Relaxed structures from a DFT study of interstitial H at the metastable form of the coincidence interface of RuAl(110) with O-terminated α-quartz SiO2(0001)

They can include metastable forms and reference structures, such as a clean host or a free molecule. Learned potentials proposed many of the starting structures, and made any amorphous part.

A periodic cell (Al66HO72Ru66Si30), relaxed in r2SCAN with the first 38 atoms held:
235
Lattice="0 8.4365 0 -14.9137 0 0 -0.3775 -0.368 24.6038" pbc="T T T"
Si -12.149 1.539 21.187
Si -7.109 1.477 21.15
Si -4.589 5.694 21.161
Si -9.642 5.775 21.164
Si -2.191 1.655 21.312
Si -14.53 5.957 21.252
O -5.841 2.028 22.003
O -3.254 6.054 22.018
O -13.243 0.809 22.143
O -10.845 1.827 22.109
O -10.687 4.999 22.146
O -5.65 5.104 22.238
O -13.221 6.101 22.187
O -8.434 6.204 22.179
O -8.008 0.705 22.294
O -0.905 1.721 22.322
O -3.345 1.263 22.426
O -0.666 5.483 22.448
Al -5.066 1.272 23.49
Al -14.29 1.354 23.508
Al -2.251 5.518 23.451
Ru -9.938 3.483 23.61
Ru -6.444 3.463 23.625
Al -11.145 5.762 23.739
Ru -9.379 7.643 23.668
Ru -12.75 7.711 23.694
Ru -3.587 7.673 23.72
Al -10.987 1.09 23.755
Al -8.199 1.656 23.828
Ru -0.695 3.489 23.822
Al -8.128 5.328 23.751
Al -14.022 5.457 23.793
Ru -6.732 7.784 23.785
Al -2.129 1.328 23.922
Ru -3.637 3.45 23.909
Al -5.231 5.747 23.873
Ru -0.716 7.587 23.914
Ru -12.616 3.34 23.998
Ru -6.245 1.714 1.11
Ru -12.253 1.815 1.059
Ru -3.243 5.907 1.117
Ru -9.251 5.957 1.14
Ru -0.348 6.006 1.149
Ru -9.266 1.728 1.187
Ru -0.249 1.702 1.208
Ru -3.339 1.756 1.193
Al -7.77 3.843 1.165
Ru -12.223 5.926 1.183
Ru -6.303 5.965 1.182
Al -10.748 8.052 1.159
Al -4.757 8.054 1.204
Al -1.746 3.815 1.299
Al -13.822 3.893 1.33
Al -10.645 3.874 1.317
Al -4.849 3.863 1.255
Al -13.663 8.06 1.267
Al -7.788 8.066 1.261
Al -1.859 8.104 1.284
Al -13.702 1.725 3.328
Al -10.781 1.741 3.303
Al -7.747 1.711 3.291
Al -4.819 1.738 3.313
Al -1.801 1.723 3.308
Ru -12.245 3.845 3.344
Ru -9.232 3.823 3.341
Ru -3.296 3.829 3.322
Ru -6.31 3.851 3.304
Al -10.736 5.939 3.304
Al -4.756 5.942 3.264
Al -13.749 5.954 3.312
Al -7.809 5.969 3.292
Al -1.803 5.95 3.311
Ru -6.267 8.05 3.311
Ru -12.224 8.051 3.31
Ru -9.29 8.071 3.306
Ru -3.305 8.061 3.318
Ru -0.305 8.059 3.334
Ru -0.317 3.832 3.379
Ru -9.277 1.739 5.431
Ru -6.284 1.739 5.435
Ru -3.306 1.728 5.418
Ru -0.308 1.719 5.432
Al -10.785 3.828 5.437
Al -7.766 3.834 5.447
Al -4.792 3.837 5.386
Ru -12.253 5.938 5.425
Ru -9.277 5.927 5.43
Ru -6.281 5.944 5.363
Ru -3.284 5.945 5.405
Ru -0.329 5.94 5.437
Al -13.738 8.042 5.443
Al -10.774 8.049 5.426
Al -7.796 8.058 5.392
Al -4.768 8.058 5.405
Al -1.812 8.055 5.432
Ru -12.257 1.716 5.45
Al -13.725 3.832 5.476
Al -1.818 3.827 5.463
Al -7.734 5.952 7.45
Al -4.789 5.956 7.412
Al -10.794 1.715 7.548
Al -7.765 1.715 7.517
Al -1.817 1.728 7.495
Ru -3.36 3.833 7.517
Al -13.776 5.925 7.516
Al -10.774 5.929 7.523
Ru -9.314 8.037 7.516
Ru -3.288 8.049 7.537
Ru -6.249 8.063 7.459
Al -13.773 1.708 7.577
Al -4.786 1.719 7.566
Ru -12.239 3.824 7.611
Ru -9.249 3.82 7.574
Ru -6.274 3.828 7.561
Ru -0.319 3.822 7.564
Al -1.823 5.928 7.593
Ru -12.276 8.03 7.572
Ru -0.349 8.029 7.565
Al -7.763 8.05 9.348
Al -1.904 3.922 9.472
Al -13.744 3.758 9.646
Ru -7.782 3.944 9.636
Ru -6.158 5.989 9.622
Al -1.818 7.907 9.624
Al -13.801 8.025 9.565
Al -4.768 8.126 9.586
Ru -9.309 1.673 9.668
Ru -3.236 1.714 9.712
Al -10.617 3.79 9.685
Al -4.858 3.769 9.682
Ru -12.294 5.885 9.723
Ru -3.474 5.942 9.693
Ru -9.201 5.966 9.698
Al -10.888 8.032 9.664
Ru -12.309 1.687 9.823
Ru -6.318 1.698 9.774
Ru -0.472 1.755 9.86
Ru -0.247 5.838 9.934
H -1.851 1.151 10.799
Ru -6.864 8.197 11.546
Al -7.822 2.461 11.65
Ru -10.7 5.865 11.559
Ru -9.17 8.032 11.574
Ru -12.04 3.754 11.705
Al -1.981 5.866 11.715
Al -4.686 1.615 11.765
Ru -10.757 1.765 11.799
Al -0.671 3.434 11.751
Al -13.904 1.258 11.866
Al -6.905 5.571 11.902
Al -13.497 6.389 12.092
O -2.033 4.232 12.712
O -4.964 0.178 12.778
O -7.255 4.105 12.819
O -14.385 8.137 12.787
O -4.258 2.811 12.935
O -13.439 4.793 13.033
O -10.262 0.304 13.12
O -8.97 2.448 13.052
O -14.614 2.555 13.101
O -11.999 6.806 13.066
O -1.848 6.942 13.059
O -6.617 6.708 13.252
Si -3.256 3.724 13.744
Si -0.758 7.81 13.812
Si -8.319 3.601 13.968
Si -11.196 7.794 14.046
Si -5.786 7.906 13.98
Si -13.824 3.628 14.091
O -1.503 0.665 14.428
O -4.064 4.979 14.372
O -9.383 4.694 14.489
O -6.819 0.521 14.659
O -12.241 0.302 14.838
O -12.649 2.892 14.925
O -2.552 2.98 14.991
O -14.974 7.011 15.037
O -14.82 4.355 15.122
O -10.218 7.068 15.114
O -7.488 3.033 15.227
O -4.84 7.338 15.151
Si -1.969 1.632 15.631
Si -9.56 5.734 15.729
Si -4.383 5.882 15.676
Si -12.159 1.599 15.791
Si -6.995 1.615 15.828
Si -14.56 5.744 15.918
O -10.644 1.811 16.305
O -12.998 5.873 16.306
O -8.104 5.975 16.379
O -0.664 1.989 16.503
O -3.026 6.076 16.523
O -3.076 0.993 16.628
O -5.583 1.848 16.562
O -5.558 5.266 16.621
O -8.126 1.102 16.854
O -10.554 5.162 16.877
O -13.121 1.318 17.056
O -0.511 5.651 17.262
Si -6.956 5.495 17.422
Si -4.412 1.261 17.5
Si -9.586 1.394 17.469
Si -12 5.496 17.523
Si -14.603 1.483 17.67
Si -2.048 5.668 17.728
O -4.863 -0.126 18.181
O -10.024 0.023 18.198
O -7.388 4.126 18.182
O -15.155 0.089 18.271
O -12.55 4.195 18.307
O -2.43 4.204 18.264
O -9.525 2.618 18.518
O -6.824 6.652 18.542
O -11.949 6.733 18.559
O -4.164 2.32 18.698
O -14.568 2.577 18.853
O -2.124 6.752 18.924
Si -8.47 3.584 19.27
Si -5.896 7.736 19.286
Si -11.02 7.829 19.299
Si -3.396 3.553 19.37
Si -13.534 3.652 19.47
Si -1.124 7.892 19.465
O -6.785 0.487 19.915
O -11.913 0.587 19.904
O -4.418 4.656 19.931
O -9.236 4.844 19.913
O -14.406 4.852 20.1
O -2.059 0.566 20.154
O -7.804 2.767 20.48
O -10.228 7.134 20.513
O -5.098 7.076 20.508
O -2.502 3.072 20.635
O -15.036 7.326 20.594
O -12.693 2.964 20.65

A periodic cell (Al66HO72Ru66Si30), relaxed in r2SCAN with the first 38 atoms held:
235
Lattice="0 8.4365 0 -14.9137 0 0 -0.3775 -0.368 24.6038" pbc="T T T"
Si -12.149 1.539 21.187
Si -7.109 1.477 21.15
Si -4.589 5.694 21.161
Si -9.642 5.775 21.164
Si -2.191 1.655 21.312
Si -14.53 5.957 21.252
O -5.841 2.028 22.003
O -3.254 6.054 22.018
O -13.243 0.809 22.143
O -10.845 1.827 22.109
O -10.687 4.999 22.146
O -5.65 5.104 22.238
O -13.221 6.101 22.187
O -8.434 6.204 22.179
O -8.008 0.705 22.294
O -0.905 1.721 22.322
O -3.345 1.263 22.426
O -0.666 5.483 22.448
Al -5.066 1.272 23.49
Al -14.29 1.354 23.508
Al -2.251 5.518 23.451
Ru -9.938 3.483 23.61
Ru -6.444 3.463 23.625
Al -11.145 5.762 23.739
Ru -9.379 7.643 23.668
Ru -12.75 7.711 23.694
Ru -3.587 7.673 23.72
Al -10.987 1.09 23.755
Al -8.199 1.656 23.828
Ru -0.695 3.489 23.822
Al -8.128 5.328 23.751
Al -14.022 5.457 23.793
Ru -6.732 7.784 23.785
Al -2.129 1.328 23.922
Ru -3.637 3.45 23.909
Al -5.231 5.747 23.873
Ru -0.716 7.587 23.914
Ru -12.616 3.34 23.998
Ru -6.24 1.718 1.112
Ru -12.246 1.818 1.059
Ru -3.238 5.911 1.116
Ru -9.243 5.96 1.141
Ru -0.342 6.009 1.149
Ru -9.259 1.731 1.188
Ru -0.244 1.705 1.207
Ru -3.334 1.762 1.193
Al -7.762 3.845 1.169
Ru -12.217 5.928 1.182
Ru -6.297 5.967 1.185
Al -10.74 8.053 1.161
Al -4.752 8.057 1.205
Al -1.74 3.819 1.301
Al -13.816 3.895 1.33
Al -10.635 3.877 1.317
Al -4.843 3.867 1.259
Al -13.654 8.064 1.265
Al -7.779 8.069 1.262
Al -1.855 8.107 1.283
Al -13.687 1.732 3.327
Al -10.764 1.745 3.303
Al -7.731 1.718 3.296
Al -4.806 1.746 3.316
Al -1.794 1.729 3.307
Ru -9.216 3.828 3.346
Ru -3.284 3.837 3.327
Ru -12.23 3.85 3.344
Ru -6.295 3.857 3.313
Al -10.717 5.946 3.3
Al -4.742 5.948 3.266
Al -13.735 5.96 3.307
Al -7.794 5.975 3.296
Al -1.795 5.957 3.307
Ru -12.212 8.056 3.31
Ru -9.271 8.077 3.309
Ru -6.253 8.057 3.315
Ru -3.295 8.068 3.319
Ru -0.292 8.065 3.328
Ru -0.305 3.838 3.383
Ru -12.233 1.721 5.447
Ru -6.257 1.75 5.448
Ru -3.292 1.736 5.425
Ru -0.295 1.733 5.425
Ru -9.255 1.75 5.436
Al -10.769 3.837 5.444
Al -4.763 3.848 5.402
Ru -12.228 5.946 5.415
Ru -9.255 5.933 5.434
Ru -0.315 5.944 5.424
Ru -6.257 5.952 5.37
Ru -3.265 5.955 5.41
Al -13.727 8.052 5.438
Al -10.746 8.057 5.422
Al -7.77 8.068 5.399
Al -4.748 8.068 5.411
Al -1.792 8.067 5.428
Al -13.695 3.838 5.476
Al -7.745 3.844 5.46
Al -1.809 3.837 5.47
Al -4.759 5.968 7.423
Al -10.768 1.726 7.549
Al -7.736 1.729 7.52
Al -1.805 1.744 7.488
Al -13.751 5.939 7.478
Al -10.75 5.941 7.527
Al -7.694 5.964 7.454
Ru -9.284 8.047 7.514
Ru -0.331 8.047 7.549
Ru -6.211 8.081 7.472
Ru -3.255 8.065 7.545
Al -13.744 1.72 7.551
Al -4.744 1.738 7.603
Ru -12.213 3.842 7.636
Ru -9.234 3.835 7.587
Ru -6.236 3.838 7.573
Ru -3.324 3.844 7.552
Ru -0.289 3.832 7.55
Al -1.796 5.945 7.589
Ru -12.247 8.032 7.553
Al -7.737 8.064 9.345
Al -1.802 3.963 9.496
Al -13.761 8.078 9.547
Ru -7.744 3.953 9.63
Ru -6.109 6.01 9.637
Al -10.865 8.059 9.646
Al -4.708 8.166 9.603
Ru -9.27 1.703 9.666
Al -13.805 3.743 9.684
Al -10.598 3.821 9.749
Al -4.819 3.774 9.719
Ru -12.332 5.881 9.724
Ru -9.142 5.975 9.678
Ru -3.436 5.95 9.687
Al -1.807 7.95 9.67
Ru -12.279 1.702 9.777
Ru -6.292 1.709 9.795
Ru -0.437 1.717 9.771
Ru -3.143 1.769 9.809
Ru -0.194 5.934 9.816
Ru -10.707 5.944 11.517
Ru -6.847 8.216 11.54
Ru -9.155 7.993 11.569
Al -7.836 2.487 11.675
Ru -12.128 3.596 11.682
Al -1.891 5.723 11.694
Al -4.656 1.622 11.809
Ru -10.726 1.694 11.773
Al -1.354 2.68 11.843
Al -13.895 1.312 11.861
Al -7.108 5.639 11.882
Al -13.484 6.348 12.101
H -10.752 4.518 12.408
O -2.196 4.093 12.684
O -4.985 0.152 12.777
O -7.357 4.138 12.784
O -14.384 8.14 12.766
O -13.536 4.718 12.944
O -10.276 0.247 13.11
O -8.957 2.392 13.103
O -14.862 2.459 13.1
O -4.47 2.804 13.066
O -12.032 6.761 13.11
O -1.718 6.757 13.069
O -6.662 6.708 13.26
Si -3.395 3.702 13.798
Si -0.733 7.765 13.801
Si -14.01 3.58 13.991
Si -8.335 3.587 13.99
Si -5.822 7.895 13.985
Si -11.212 7.76 14.06
O -1.609 0.575 14.377
O -4.098 4.996 14.437
O -9.404 4.633 14.578
O -6.841 0.524 14.657
O -12.243 0.283 14.843
O -12.829 2.833 14.84
O -2.626 2.909 14.978
O -14.923 4.39 15.048
O -10.222 7.043 15.122
O -14.932 7.062 15.076
O -7.416 3.06 15.204
O -4.878 7.35 15.171
Si -2.024 1.559 15.601
Si -12.233 1.614 15.747
Si -4.408 5.913 15.728
Si -7.014 1.622 15.82
Si -9.57 5.722 15.767
Si -14.577 5.729 15.894
O -10.726 1.888 16.282
O -13.012 5.798 16.291
O -0.698 1.925 16.44
O -8.111 5.989 16.403
O -3.107 0.942 16.633
O -5.62 1.815 16.6
O -3.04 6.117 16.553
O -5.565 5.287 16.682
O -8.204 1.146 16.797
O -10.557 5.177 16.931
O -13.159 1.32 17.038
O -0.522 5.632 17.246
Si -9.66 1.426 17.428
Si -4.433 1.23 17.514
Si -12.024 5.485 17.534
Si -6.979 5.493 17.454
Si -14.642 1.478 17.641
Si -2.051 5.664 17.733
O -10.091 0.039 18.14
O -4.877 -0.16 18.193
O -7.414 4.109 18.182
O -2.454 4.195 18.246
O -15.178 0.091 18.272
O -12.558 4.185 18.326
O -9.565 2.615 18.518
O -6.859 6.635 18.591
O -11.999 6.738 18.556
O -4.166 2.297 18.704
O -14.613 2.596 18.807
O -2.108 6.725 18.951
Si -8.497 3.567 19.27
Si -5.912 7.723 19.303
Si -11.04 7.826 19.276
Si -3.405 3.544 19.364
Si -13.567 3.64 19.462
Si -1.124 7.885 19.475
O -6.786 0.488 19.917
O -11.912 0.583 19.91
O -4.42 4.651 19.933
O -9.244 4.829 19.925
O -14.426 4.846 20.103
O -2.066 0.554 20.166
O -7.821 2.753 20.477
O -10.22 7.123 20.473
O -5.102 7.078 20.525
O -12.736 2.943 20.645
O -2.501 3.068 20.626
O -15.023 7.333 20.599

A slab (Al66HO72Ru66Si30, net moment 7 μB), relaxed in r2SCAN with the first 38 atoms held:
235
Lattice="0 8.4365 0 -14.9137 0 0 0 0 36.83" pbc="T T F"
Si -7.109 1.477 15.143
Si -12.149 1.539 15.18
Si -4.589 5.694 15.153
Si -9.642 5.775 15.157
Si -14.53 5.957 15.245
Si -2.191 1.655 15.305
O -5.841 2.028 15.995
O -3.254 6.054 16.011
O -13.243 0.809 16.136
O -10.845 1.827 16.102
O -10.687 4.999 16.139
O -5.65 5.104 16.231
O -13.221 6.101 16.18
O -8.434 6.204 16.172
O -8.008 0.705 16.287
O -0.905 1.721 16.315
O -3.345 1.263 16.419
O -0.666 5.483 16.441
Al -2.251 5.518 17.443
Al -5.066 1.272 17.483
Al -14.29 1.354 17.501
Ru -9.938 3.483 17.603
Ru -6.444 3.463 17.618
Al -10.987 1.09 17.748
Al -8.128 5.328 17.744
Al -11.145 5.762 17.732
Ru -9.379 7.643 17.661
Ru -12.75 7.711 17.687
Ru -3.587 7.673 17.713
Al -8.199 1.656 17.82
Ru -0.695 3.489 17.815
Al -14.022 5.457 17.786
Ru -6.732 7.784 17.778
Al -2.129 1.328 17.915
Ru -3.637 3.45 17.902
Al -5.231 5.747 17.865
Ru -0.716 7.587 17.907
Ru -12.616 3.34 17.99
O -3.821 2.892 6.539
O -10.695 7.763 6.499
O -8.73 2.831 6.587
O -1.263 7.032 6.573
O -6.33 7.069 6.593
O -13.499 3.031 6.668
O -4.758 2.114 7.599
O -12.022 5.124 7.563
O -2.283 6.343 7.617
O -9.63 2.011 7.651
O -7.225 6.28 7.683
O -12.546 6.459 7.765
Si -13.149 3.915 7.931
Si -11.302 7.564 7.981
Si -8.737 3.278 8.14
Si -3.821 3.35 8.089
Si -6.302 7.539 8.138
Si -1.307 7.549 8.105
O -1.893 0.548 8.483
O -12.093 0.379 8.632
O -4.467 4.714 8.588
O -6.963 0.453 8.654
O -9.454 4.587 8.672
O -14.402 4.666 8.665
O -12.458 2.997 9.101
O -7.486 2.983 9.124
O -2.607 3.001 9.09
O -10.19 7.082 9.075
O -5.051 7.222 9.112
O -0.148 7.215 9.168
Si -12.057 1.571 9.707
Si -2.03 1.615 9.683
Si -4.547 5.823 9.748
Si -6.998 1.594 9.787
Si -14.495 5.815 9.77
Si -9.589 5.759 9.759
O -10.56 1.695 10.328
O -0.614 1.909 10.382
O -8.135 6.032 10.436
O -5.544 1.827 10.461
O -13.072 6.062 10.488
O -3.118 6.085 10.459
O -3.047 1.03 10.809
O -8.038 1.141 10.942
O -13.062 1.202 10.947
O -5.605 5.308 10.86
O -0.611 5.371 10.947
O -10.582 5.278 10.954
Si -9.539 1.323 11.506
Si -4.471 1.254 11.524
Si -7.061 5.506 11.523
Si -14.528 1.446 11.557
Si -12.03 5.561 11.596
Si -2.06 5.598 11.58
O -4.973 8.287 12.148
O -7.489 4.095 12.196
O -2.528 4.179 12.199
O -9.949 8.375 12.235
O -0.193 0.1 12.255
O -12.524 4.218 12.346
O -9.568 2.526 12.597
O -4.301 2.311 12.748
O -14.515 2.57 12.732
O -6.953 6.621 12.694
O -11.962 6.725 12.718
O -2 6.704 12.778
Si -8.537 3.542 13.297
Si -3.448 3.535 13.341
Si -5.948 7.715 13.303
Si -10.984 7.83 13.34
Si -13.544 3.64 13.443
Si -1.098 7.883 13.409
O -6.798 0.495 13.923
O -11.863 0.619 13.9
O -4.43 4.652 13.942
O -9.295 4.821 13.919
O -14.431 4.823 14.111
O -2.048 0.527 14.164
O -7.825 2.781 14.526
O -5.089 7.087 14.512
O -2.517 3.05 14.593
O -10.2 7.173 14.587
O -0.129 7.316 14.581
O -12.749 2.947 14.667
Ru -6.613 1.346 19.707
Ru -12.629 1.454 19.655
Ru -3.617 5.54 19.721
Ru -9.619 5.59 19.741
Ru -0.626 1.334 19.805
Ru -9.633 1.359 19.78
Ru -3.714 1.392 19.791
Al -8.133 3.476 19.763
Ru -12.594 5.537 19.767
Ru -6.674 5.599 19.783
Ru -0.726 5.641 19.751
Al -11.116 7.683 19.752
Al -5.127 7.684 19.807
Al -2.124 3.449 19.901
Al -14.215 3.522 19.938
Al -10.999 3.5 19.914
Al -5.22 3.499 19.858
Al -14.034 7.692 19.858
Al -8.156 7.697 19.858
Al -2.237 7.737 19.887
Al -8.111 1.346 21.875
Al -14.083 1.366 21.926
Al -11.138 1.378 21.882
Al -5.173 1.373 21.914
Al -2.174 1.356 21.906
Ru -12.608 3.481 21.933
Ru -9.585 3.464 21.938
Ru -6.669 3.481 21.916
Ru -3.665 3.468 21.936
Al -14.117 5.589 21.903
Al -11.096 5.575 21.897
Al -8.157 5.604 21.903
Al -5.131 5.575 21.876
Al -2.182 5.591 21.927
Ru -12.59 7.689 21.895
Ru -9.649 7.701 21.904
Ru -6.631 7.686 21.916
Ru -3.677 7.692 21.93
Ru -0.671 7.692 21.93
Ru -0.697 3.473 21.986
Ru -12.606 1.365 24.014
Ru -9.631 1.374 24.001
Ru -6.645 1.37 24.018
Ru -3.657 1.362 24.029
Ru -0.688 1.369 24.036
Al -11.117 3.476 24.032
Al -5.147 3.468 24.032
Ru -12.612 5.581 24.003
Ru -9.625 5.573 24.026
Ru -6.634 5.572 24.006
Ru -3.671 5.586 24.032
Ru -0.687 5.579 24.035
Al -14.097 7.693 24.033
Al -11.132 7.689 24.017
Al -8.147 7.69 24
Al -5.147 7.694 24.026
Al -2.165 7.688 24.04
Al -14.089 3.472 24.065
Al -8.127 3.474 24.062
Al -2.194 3.475 24.082
Al -14.099 1.367 26.126
Al -11.129 1.372 26.097
Al -8.13 1.352 26.072
Al -5.149 1.365 26.125
Al -14.095 5.584 26.108
Al -11.141 5.576 26.094
Al -8.097 5.589 26.101
Al -5.17 5.574 26.13
Ru -12.621 7.696 26.146
Ru -9.662 7.687 26.116
Ru -6.628 7.689 26.099
Ru -3.658 7.695 26.136
Al -2.184 1.37 26.168
Ru -12.58 3.472 26.16
Ru -9.574 3.48 26.21
Ru -6.664 3.464 26.191
Ru -3.693 3.468 26.173
Ru -0.685 3.474 26.168
Al -2.195 5.577 26.167
Ru -0.681 7.693 26.155
Al -8.165 7.719 28.044
Ru -9.657 1.342 28.209
Ru -6.665 1.352 28.232
Al -14.08 3.482 28.177
Al -2.166 3.485 28.193
Ru -9.665 5.622 28.21
Al -14.074 7.704 28.218
Al -5.122 7.656 28.178
Al -2.207 7.681 28.188
Ru -0.661 1.344 28.34
Ru -12.58 1.389 28.316
Al -11.016 3.48 28.279
Al -5.233 3.487 28.297
Ru -3.715 5.55 28.307
Ru -12.594 5.568 28.29
Ru -6.666 5.634 28.331
Ru -0.64 5.611 28.31
Al -11.221 7.705 28.265
Ru -3.717 1.388 28.373
Ru -8.084 3.49 28.416
Al -2.184 5.569 30.135
Al -5.268 0.927 30.236
Al -2.174 1.372 30.179
Al -8.207 1.545 30.232
Ru -6.992 7.557 30.153
Ru -9.537 7.674 30.243
Ru -10.985 1.231 30.32
Al -14.113 1.781 30.257
Al -14.065 5.228 30.275
Al -8.321 5.247 30.284
Ru -11.066 5.703 30.282
Ru -12.368 3.464 30.362
H -11.633 2.397 31.562

A slab (Al66HO72Ru66Si30, net moment 6.9 μB), relaxed in r2SCAN with the first 38 atoms held:
235
Lattice="0 8.4365 0 -14.9137 0 0 0 0 36.83" pbc="T T F"
Si -7.109 1.477 15.143
Si -12.149 1.539 15.18
Si -4.589 5.694 15.153
Si -9.642 5.775 15.157
Si -14.53 5.957 15.245
Si -2.191 1.655 15.305
O -5.841 2.028 15.995
O -3.254 6.054 16.011
O -13.243 0.809 16.136
O -10.845 1.827 16.102
O -10.687 4.999 16.139
O -5.65 5.104 16.231
O -13.221 6.101 16.18
O -8.434 6.204 16.172
O -8.008 0.705 16.287
O -0.905 1.721 16.315
O -3.345 1.263 16.419
O -0.666 5.483 16.441
Al -2.251 5.518 17.443
Al -5.066 1.272 17.483
Al -14.29 1.354 17.501
Ru -9.938 3.483 17.603
Ru -6.444 3.463 17.618
Al -10.987 1.09 17.748
Al -8.128 5.328 17.744
Al -11.145 5.762 17.732
Ru -9.379 7.643 17.661
Ru -12.75 7.711 17.687
Ru -3.587 7.673 17.713
Al -8.199 1.656 17.82
Ru -0.695 3.489 17.815
Al -14.022 5.457 17.786
Ru -6.732 7.784 17.778
Al -2.129 1.328 17.915
Ru -3.637 3.45 17.902
Al -5.231 5.747 17.865
Ru -0.716 7.587 17.907
Ru -12.616 3.34 17.99
O -3.822 2.892 6.539
O -10.697 7.763 6.498
O -8.728 2.83 6.587
O -1.264 7.032 6.573
O -6.33 7.069 6.593
O -13.501 3.031 6.667
O -9.628 2.01 7.649
O -4.759 2.113 7.599
O -12.023 5.124 7.563
O -2.284 6.343 7.617
O -7.225 6.281 7.683
O -12.547 6.459 7.765
Si -13.15 3.914 7.931
Si -11.302 7.563 7.981
Si -8.736 3.276 8.14
Si -3.821 3.35 8.089
Si -6.302 7.539 8.138
Si -1.308 7.548 8.105
O -1.893 0.548 8.483
O -12.093 0.378 8.633
O -4.468 4.714 8.588
O -6.962 0.453 8.655
O -9.456 4.585 8.673
O -14.402 4.665 8.665
O -12.458 2.996 9.101
O -7.486 2.983 9.125
O -2.607 3.001 9.09
O -10.189 7.08 9.073
O -5.051 7.222 9.111
O -0.148 7.215 9.167
Si -12.057 1.571 9.707
Si -2.03 1.615 9.683
Si -4.547 5.823 9.748
Si -6.997 1.594 9.787
Si -14.495 5.815 9.769
Si -9.589 5.758 9.759
O -10.56 1.694 10.328
O -0.614 1.909 10.382
O -8.135 6.031 10.435
O -5.543 1.827 10.462
O -13.072 6.062 10.488
O -3.117 6.085 10.458
O -3.046 1.03 10.809
O -8.038 1.141 10.942
O -13.062 1.203 10.947
O -5.605 5.308 10.86
O -0.61 5.371 10.947
O -10.582 5.28 10.955
Si -9.539 1.323 11.506
Si -4.471 1.254 11.524
Si -7.061 5.506 11.522
Si -14.528 1.446 11.556
Si -12.03 5.562 11.597
Si -2.06 5.598 11.58
O -4.973 8.287 12.148
O -7.489 4.095 12.196
O -2.527 4.18 12.199
O -9.949 8.375 12.235
O -0.193 0.1 12.255
O -12.524 4.219 12.346
O -9.569 2.526 12.597
O -4.3 2.31 12.748
O -14.515 2.57 12.732
O -6.953 6.622 12.694
O -11.963 6.725 12.718
O -2 6.704 12.778
Si -8.538 3.542 13.297
Si -3.448 3.535 13.341
Si -5.948 7.715 13.303
Si -10.984 7.83 13.34
Si -13.544 3.64 13.443
Si -1.098 7.883 13.409
O -6.798 0.495 13.923
O -11.863 0.619 13.9
O -4.43 4.652 13.943
O -9.295 4.821 13.919
O -14.431 4.823 14.111
O -2.048 0.527 14.165
O -7.825 2.78 14.526
O -5.09 7.086 14.511
O -2.516 3.05 14.593
O -10.2 7.173 14.587
O -0.129 7.316 14.581
O -12.749 2.947 14.666
Ru -6.613 1.346 19.707
Ru -12.629 1.454 19.654
Ru -3.617 5.541 19.721
Ru -9.618 5.59 19.741
Ru -0.626 1.334 19.805
Ru -9.633 1.36 19.78
Ru -3.714 1.392 19.791
Al -8.132 3.476 19.764
Ru -12.594 5.538 19.766
Ru -6.674 5.599 19.783
Ru -0.726 5.641 19.751
Al -11.116 7.683 19.752
Al -5.127 7.684 19.806
Al -2.125 3.45 19.901
Al -14.215 3.522 19.938
Al -10.999 3.501 19.915
Al -5.22 3.5 19.858
Al -14.034 7.692 19.858
Al -8.156 7.698 19.858
Al -2.237 7.737 19.887
Al -8.11 1.346 21.875
Al -14.083 1.367 21.925
Al -11.137 1.378 21.882
Al -5.174 1.373 21.916
Al -2.175 1.356 21.903
Ru -12.608 3.482 21.933
Ru -9.585 3.465 21.939
Ru -6.668 3.482 21.917
Ru -3.667 3.468 21.937
Al -14.116 5.59 21.902
Al -11.096 5.576 21.896
Al -8.156 5.605 21.902
Al -5.132 5.575 21.877
Al -2.183 5.591 21.926
Ru -12.59 7.69 21.895
Ru -9.649 7.702 21.903
Ru -6.631 7.686 21.915
Ru -3.678 7.693 21.93
Ru -0.67 7.693 21.93
Ru -0.697 3.474 21.985
Ru -12.605 1.365 24.011
Ru -9.629 1.375 24.001
Ru -6.646 1.37 24.02
Ru -3.656 1.362 24.03
Ru -0.691 1.369 24.031
Al -11.119 3.477 24.034
Al -5.148 3.467 24.036
Ru -12.611 5.583 24.001
Ru -9.623 5.574 24.025
Ru -6.633 5.571 24.009
Ru -3.672 5.586 24.032
Ru -0.686 5.579 24.033
Al -14.095 7.694 24.036
Al -11.131 7.69 24.016
Al -8.147 7.69 24
Al -5.149 7.695 24.025
Al -2.164 7.687 24.038
Al -14.089 3.473 24.064
Al -8.125 3.475 24.062
Al -2.196 3.477 24.083
Al -14.109 1.364 26.11
Al -11.126 1.379 26.09
Al -8.132 1.352 26.078
Al -5.149 1.367 26.125
Al -14.097 5.586 26.104
Al -11.133 5.575 26.091
Al -8.097 5.592 26.105
Al -5.171 5.573 26.132
Ru -9.665 7.69 26.116
Ru -6.628 7.689 26.1
Ru -3.655 7.695 26.133
Al -2.181 1.37 26.17
Ru -12.587 3.475 26.163
Ru -9.572 3.483 26.208
Ru -6.667 3.465 26.198
Ru -3.693 3.468 26.177
Ru -0.685 3.474 26.169
Al -2.194 5.576 26.166
Ru -12.613 7.699 26.151
Ru -0.682 7.691 26.154
Al -8.169 7.73 28.044
Ru -9.667 1.339 28.212
Ru -6.662 1.351 28.235
Al -14.094 3.479 28.198
Al -2.162 3.481 28.197
Ru -9.657 5.637 28.212
Al -14.073 7.698 28.214
Al -5.115 7.657 28.169
Al -2.205 7.684 28.184
Ru -0.652 1.338 28.347
Ru -12.598 1.4 28.274
Al -10.999 3.489 28.267
Al -5.235 3.489 28.303
Ru -3.711 5.55 28.304
Ru -12.583 5.57 28.268
Ru -6.665 5.637 28.342
Ru -0.637 5.608 28.314
Al -11.216 7.709 28.3
Ru -3.715 1.389 28.372
Ru -8.088 3.489 28.424
Al -2.189 5.575 30.134
Ru -6.964 7.523 30.134
Al -5.262 0.914 30.236
Al -2.168 1.363 30.175
Al -8.213 1.528 30.214
Ru -11.059 1.362 30.294
Al -14.051 1.706 30.289
Ru -12.363 3.479 30.314
Al -8.341 5.247 30.293
Al -14.042 5.283 30.267
Ru -11.066 5.653 30.294
Ru -9.498 7.687 30.269
H -10.751 8.426 31.343
